Relaxed crystal structures

LiGaTeS (I212121), relaxed in r2SCAN+rVV10:
{"group": "I2_12_12_1", "cell": {"a": 5.792, "b": 6.113, "c": 10.878}, "sites": [["Li", "4c", 0, 0.25, 0.0873], ["Ga", "4c", 0, 0.25, 0.6166], ["Te", "4a", 0.7596, 0, 0.25], ["S", "4b", 0.25, 0.9599, 0]]}

LiGaTeS (Pna21), relaxed in r2SCAN+rVV10:
{"group": "Pna2_1", "cell": {"a": 6.735, "b": 8.429, "c": 6.816}, "sites": [["Li", "4a", 0.0534, 0.5948, 0.015], ["Ga", "4a", 0.0889, 0.1389, -0.0332], ["Te", "4a", 0.0774, 0.1217, 0.3501], ["S", "4a", 0.0851, 0.6412, 0.3644]]}

Cu2Ga2Se3S (C2), relaxed in r2SCAN+rVV10:
{"group": "C2", "cell": {"a": 12.182, "b": 5.519, "c": 5.5, "beta": 116.49}, "sites": [["Cu", "4c", 0.1177, 0, 0.8516], ["Ga", "4c", 0.1233, 0.4807, 0.3788], ["Se", "2a", 0, 0.7404, 0], ["Se", "4c", 0.2503, 0.735, 0.7576], ["S", "2b", 0, 0.2407, 0.5]]}
